Relaxed surfaces of ScMn4N5 (I4/m)

Miller indices refer to the conventional cell with roughly a = 6.8 Å, c = 4.2 Å. A slab's termination, or an adsorbate's site, needn't be the most stable one. Unless it was free, the lattice is the bulk crystal's, which may come from another functional.

A (001) slab (24 Mn, 30 N and 6 Sc atoms), relaxed in r2SCAN:
60
Lattice="6.7217 0 0 0 6.7217 0 0 0 25.5897" pbc="T T F"
Sc 0 0 7.477
N 4.65 0.714 7.54
Mn 2.697 1.346 7.541
N 0.714 2.072 7.54
Mn 5.375 2.697 7.541
N 3.361 3.361 7.469
Mn 1.346 4.025 7.541
N 6.007 4.65 7.54
Mn 4.025 5.375 7.541
N 2.072 6.007 7.54
N 0 0 9.558
Mn 4.68 0.687 9.603
Mn 0.687 2.041 9.603
Sc 3.361 3.361 9.634
Mn 6.035 4.68 9.603
Mn 2.041 6.035 9.603
N 2.645 1.295 9.678
N 5.427 2.645 9.678
N 1.295 4.077 9.678
N 4.077 5.427 9.678
Sc 0 0 11.709
N 4.657 0.712 11.728
Mn 2.678 1.325 11.742
N 0.712 2.064 11.728
Mn 5.397 2.678 11.742
Mn 1.325 4.044 11.742
N 6.01 4.657 11.728
Mn 4.044 5.397 11.742
N 2.064 6.01 11.728
N 3.361 3.361 11.756
N 0 0 13.833
Mn 4.686 0.683 13.847
Mn 0.683 2.036 13.847
Mn 6.038 4.686 13.847
Mn 2.036 6.038 13.847
N 2.649 1.297 13.862
N 5.425 2.649 13.862
Sc 3.361 3.361 13.881
N 1.297 4.072 13.862
N 4.072 5.425 13.862
N 4.656 0.716 15.911
N 0.716 2.066 15.911
N 6.006 4.656 15.911
N 2.066 6.006 15.911
Sc 0 0 15.955
Mn 2.674 1.32 15.987
Mn 5.402 2.674 15.987
N 3.361 3.361 16.032
Mn 1.32 4.048 15.987
Mn 4.048 5.402 15.987
Mn 4.707 0.664 18.049
N 2.646 1.289 18.05
Mn 0.664 2.015 18.049
N 5.433 2.646 18.05
N 1.289 4.076 18.05
Mn 6.057 4.707 18.049
N 4.076 5.433 18.05
Mn 2.015 6.057 18.049
N 0 0 18.12
Sc 3.361 3.361 18.114

A (310) slab (40 Mn, 50 N and 10 Sc atoms), relaxed in r2SCAN:
100
Lattice="4.2759 0 0 0 21.256 0 0 0 23.5245" pbc="T T F"
Sc 0 0.011 7.504
N 0 2.224 7.52
Mn 2.138 2.212 7.498
Mn 0 4.266 7.521
N 0 6.338 7.484
Mn 2.138 6.35 7.464
Mn 0 8.427 7.534
Sc 2.138 10.639 7.504
Mn 0 12.84 7.498
N 2.138 12.852 7.52
Mn 2.138 14.894 7.521
Mn 0 16.978 7.464
N 2.138 16.966 7.484
Mn 2.138 19.055 7.534
N 2.138 4.279 7.59
N 2.138 8.414 7.594
N 0 10.621 7.551
N 0 14.907 7.59
N 0 19.042 7.594
N 2.138 21.249 7.551
N 0 0.04 9.644
Mn 2.138 0.016 9.614
Mn 0 2.149 9.591
N 2.138 2.126 9.607
Mn 2.138 8.501 9.625
Mn 0 10.644 9.614
N 2.138 10.668 9.644
N 0 12.754 9.607
Mn 2.138 12.777 9.591
Mn 0 19.129 9.625
N 0 4.182 9.741
Mn 2.138 4.225 9.659
Sc 0 6.355 9.667
N 0 8.548 9.701
N 2.138 14.81 9.741
Mn 0 14.853 9.659
Sc 2.138 16.983 9.667
N 2.138 19.176 9.701
N 2.138 6.347 9.757
N 0 16.975 9.757
Mn 0 8.514 11.725
N 2.138 8.485 11.657
N 0 10.572 11.727
Mn 2.138 10.616 11.727
N 0 19.113 11.657
Mn 2.138 19.142 11.725
Mn 0 21.244 11.727
N 2.138 21.2 11.727
N 0 2.126 11.762
Sc 2.138 2.126 11.762
Mn 0 4.263 11.798
N 2.138 4.307 11.798
Mn 2.138 6.365 11.8
Sc 0 12.754 11.762
N 2.138 12.754 11.762
N 0 14.935 11.798
Mn 2.138 14.891 11.798
Mn 0 16.993 11.8
N 0 6.394 11.868
N 2.138 17.022 11.868
N 0 0.069 13.783
N 2.138 6.331 13.823
N 0 8.533 13.767
N 2.138 10.697 13.783
N 0 16.959 13.823
N 2.138 19.161 13.767
Mn 2.138 0.026 13.865
Mn 0 2.102 13.933
N 2.138 2.125 13.918
N 0 4.212 13.88
Mn 2.138 4.235 13.911
Mn 0 6.378 13.899
Sc 2.138 8.524 13.857
Mn 0 10.654 13.865
Mn 2.138 12.73 13.933
N 0 12.753 13.918
N 2.138 14.84 13.88
Mn 0 14.863 13.911
Mn 2.138 17.006 13.899
Sc 0 19.152 13.857
N 0 6.465 15.93
N 0 10.6 15.934
N 2.138 17.093 15.93
N 2.138 21.228 15.934
N 0 2.027 16.005
Mn 2.138 2.039 16.027
Sc 0 4.24 16.02
N 2.138 4.259 15.974
Mn 2.138 6.452 15.991
N 2.138 8.541 16.04
Mn 2.138 10.613 16.004
Mn 0 12.667 16.027
N 2.138 12.655 16.005
N 0 14.887 15.974
Sc 2.138 14.868 16.02
Mn 0 17.08 15.991
N 0 19.169 16.04
Mn 0 21.241 16.004
Mn 0 8.529 16.06
Mn 2.138 19.157 16.06
